Relaxed point defects in Nb4N3 (I4/mmm)

Each is one defect in a periodic cell, named by the atoms that it adds and removes. Nearby atoms may have rearranged, and its site needn't be the most stable one. Unless it was free, the lattice is the bulk crystal's, which may come from another functional.

One interstitial Be atom (BeN30Nb40), relaxed in r2SCAN with the lattice free:
71
Lattice="0 0 8.6658 -8.8014 4.4007 0 -4.4007 -8.8014 0" pbc="T T T"
Nb -6.609 -6.593 2.099
Nb -10.994 -2.209 2.099
Nb -6.61 -2.208 2.099
Nb -6.592 2.208 2.099
N -4.401 -6.601 2.16
N -11.001 -4.399 2.162
Nb -8.801 -4.401 2.236
N -6.602 -4.403 2.162
N -2.206 -4.413 2.162
N -8.8 -2.201 2.162
N -4.413 -2.195 2.162
Nb -2.2 -2.201 2.213
N -6.601 0 2.16
N -2.195 0.012 2.162
N -8.789 2.195 2.162
N -4.403 2.201 2.162
Nb -4.404 -4.396 2.258
Nb -8.806 -0.004 2.258
Nb -4.396 0.003 2.258
Nb -8.798 4.396 2.258
N -6.602 -6.591 4.329
Nb -4.401 -6.601 4.329
Nb -11.007 -4.402 4.329
Nb -6.596 -4.4 4.329
N -11 -2.211 4.329
Nb -8.802 -2.196 4.329
N -6.612 -2.202 4.329
Nb -4.42 -2.201 4.329
N -2.2 -2.201 4.329
Nb -11.002 -0.019 4.329
Nb -6.601 0 4.329
Nb -2.2 0.019 4.329
Nb -8.782 2.2 4.329
N -6.591 2.201 4.329
Nb -4.4 2.195 4.329
Nb -8.801 -4.401 6.423
Nb -4.404 -4.396 6.401
Nb -2.2 -2.201 6.445
Nb -8.806 -0.004 6.401
Nb -4.396 0.003 6.401
Nb -8.798 4.396 6.401
N -4.401 -6.601 6.499
N -11.001 -4.399 6.497
N -6.602 -4.403 6.497
N -2.206 -4.413 6.496
N -8.8 -2.201 6.497
N -4.413 -2.195 6.496
N -6.601 0 6.499
N -2.195 0.012 6.496
N -8.789 2.195 6.496
N -4.403 2.201 6.497
Nb -6.609 -6.593 6.56
Nb -10.994 -2.209 6.56
Nb -6.61 -2.208 6.56
Nb -6.592 2.208 6.56
Nb -4.401 -6.601 8.662
N -13.194 -4.394 8.662
Nb -11.003 -4.395 8.662
N -8.801 -4.401 8.662
Nb -6.6 -4.407 8.662
N -4.409 -4.408 8.662
Nb -8.795 -2.2 8.662
Nb -4.477 -2.2 8.662
Be -2.2 -2.201 8.662
Nb -11.002 -0.077 8.662
N -8.795 -0.008 8.662
Nb -6.601 0 8.662
N -4.408 0.008 8.662
Nb -2.2 0.076 8.662
Nb -8.725 2.199 8.662
Nb -4.407 2.199 8.662
